Computed properties of TlAsI4 (Cmmm)

TlAsI4 was modelled from TlSbI4 (Cmmm; itself a randomly generated crystal) by replacing Sb by As.

VASP relaxed the cell in PBEsol, with PBE PAW potentials (As, I, Tl_d), a 450 eV cutoff, Gaussian smearing of 0.02 eV. That geometry also served for the hybrid PBE0@PBE (GPAW). A copy was also relaxed with the machine-learned potential PET-OMAD-S.

Computing times, on virtual CPUs of a shared server
Method | k-points | One run
PBEsol (VASP) | 4×4×6 | not given
r2SCAN (VASP) | 4×4×6 | not given
PBE0@PBE (GPAW) | 2×2×3 | 33 s on 2 CPUs
PET-OMAD-S | n/a | under 1 s on 1 CPU
One run is the wall time to compute the 6-atom cell from scratch, at fixed geometry with those k-points, plus any analysis of its bands, orbitals and charges, which differs between methods.

A machine-learned potential finds that this structure, once disturbed, distorts and gains at least 33 meV per atom. The PBE0@PBE k-mesh misses a band edge, which was reached by a step of 0.45 eV along the PBEsol bands. Spin-orbit coupling is left out of the properties listed below, though the crystal holds I and Tl. The formation energy's elemental references include the I2 molecule.

The crystal is orthorhombic (Cmmm). Its primitive cell in extended XYZ format, in Å:
6
Lattice="5.3544 -5.3939 0 5.3544 5.3939 0 0 0 4.21" pbc="T T T"
As 5.354 0 0
I 2.518 0 0
I 5.354 1.963 2.105
I 5.354 -1.963 2.105
I 8.191 0 0
Tl 0 0 2.105

Tl has 6 I at 3.28 to 3.43 Å; As has 6 I at 2.84 to 2.88 Å.

Method | Band gap (eV) | Formation energy (eV/atom) | Volume per atom (Å³) | Highest TO phonon at Γ (cm⁻¹)
PBEsol | 0.28 | −0.453 | 40.53 | 178
PBE0@PBE | 1.53 | n/a | n/a | n/a
PET-OMAD-S | n/a | −0.400 | 41.06 | 171

Local-orbital revPBE+D3(BJ) in the program CP2K disagrees on the formation energy, giving −0.596 eV/atom.

At 0 K, PBEsol finds a vibration that is very soft or unstable.